Relaxed crystal structures

Cu2O(SO4) (C2/c), relaxed in r2SCAN+U:
{"group": "C2/c", "cell": {"a": 7.687, "b": 7.824, "c": 6.797, "beta": 122.35}, "sites": [["Cu", "4a", 0, 0, 0], ["Cu", "4c", 0.25, 0.25, 0], ["S", "4e", 0, 0.353, 0.25], ["O", "4e", 0, 0.8719, 0.25], ["O", "8f", 0.0868, 0.2343, 0.1503], ["O", "8f", 0.8328, 0.4572, 0.0718]]}

Cu2GeO4 (P42/mcm), relaxed in r2SCAN+U:
{"group": "P4_2/mcm", "cell": {"a": 4.148, "c": 9.477}, "sites": [["Cu", "4f", 0, 0.5, 0], ["Ge", "2b", 0, 0, 0.25], ["O", "8o", 0.236, 0.236, 0.1347]]}

Cu3Be2O5 (P42/mmc), relaxed in r2SCAN+U:
{"group": "P4_2/mmc", "cell": {"a": 2.811, "c": 23.042}, "sites": [["Cu", "2c", 0, 0.5, 0], ["Cu", "4i", 0, 0.5, 0.1927], ["Be", "4i", 0, 0.5, 0.4035], ["O", "4h", 0.5, 0.5, 0.0579], ["O", "4g", 0, 0, 0.135], ["O", "2e", 0, 0, 0.25]]}
